Relaxed surfaces of In3AsTe3 (Cm)

Miller indices refer to the conventional cell with roughly a = 14.5 Å, b = 4.4 Å, c = 7.6 Å, beta = 99.4°. A slab's termination, or an adsorbate's site, needn't be the most stable one. Unless it was free, the lattice is the bulk crystal's, which may come from another functional.

A (001) slab (2 As, 6 In and 6 Te atoms), relaxed in r2SCAN with the first 6 atoms held:
14
Lattice="4.3756 0 0 -2.1878 7.295 0 0 0 27.7911" pbc="T T F"
Te 0 3.967 11.395
In 0 6.785 11.514
Te 0 0.401 13.079
Te 2.188 3.436 14.712
In 2.188 6.069 15.466
As 0 6.883 16.777
Te 2.188 4.558 7.073
In 2.188 6.993 8.254
As 2.188 0.817 9.169
In 2.188 3.479 9.624
In 2.188 2.216 17.211
Te 0 2.775 18.916
In 0 5.645 19.151
Te 2.188 6.331 20.676

A (20-1) slab (3 As, 9 In and 9 Te atoms), relaxed in r2SCAN with the first 10 atoms held:
21
Lattice="4.3756 0 0 2.1878 9.6752 0 0 0 30.4862" pbc="T T F"
As 4.376 8.128 11.758
In 2.188 9.66 11.944
Te 2.188 4.474 12.856
In 4.376 6.169 13.583
Te 4.376 0.825 14.707
In 2.188 2.616 14.978
Te 4.376 7.327 16.05
As 2.188 3.558 17.444
In 4.376 5.09 17.63
Te 2.188 9.58 18.543
Te 4.376 8.953 7.122
In 4.376 0.565 8.262
Te 2.188 5.435 8.643
In 4.376 6.907 9.413
Te 4.376 2.248 10.324
In 2.188 1.605 19.278
Te 4.376 5.892 20.371
In 2.188 7.689 20.688
Te 2.188 2.709 21.779
In 2.188 0.148 22.762
As 2.188 8.403 23.21

A (010) slab (5 As, 15 In and 15 Te atoms), relaxed in r2SCAN:
35
Lattice="7.6419 0 0 2.3562 14.3985 0 0 0 23.0913" pbc="T T F"
Te 7.981 2.354 6.2
Te 7.395 13.464 6.944
As 2.112 6.267 6.989
Te 5.074 9.842 7.033
In 7.463 0.107 7.643
In 2.196 3.759 7.596
In 4.393 7.297 7.624
Te 8.489 9.938 9.179
In 3.509 10.553 9.238
Te 6.172 5.908 9.345
In 8.76 7.215 9.298
In 6.146 14.215 9.283
Te 4.035 2.673 9.383
As 3.677 13.268 9.379
Te 7.462 2.583 11.546
In 2.389 3.576 11.546
As 2.268 6.231 11.546
In 4.775 7.085 11.546
Te 5.112 9.878 11.546
Te 7.479 13.113 11.546
In 2.492 14.231 11.546
Te 4.035 2.673 13.708
Te 6.172 5.908 13.746
As 3.677 13.268 13.713
In 8.76 7.215 13.793
In 6.146 14.215 13.808
Te 8.489 9.938 13.912
In 3.509 10.553 13.853
In 7.463 0.107 15.449
In 2.196 3.759 15.495
In 4.393 7.297 15.467
As 2.112 6.267 16.102
Te 5.074 9.842 16.058
Te 7.395 13.464 16.147
Te 7.981 2.354 16.892
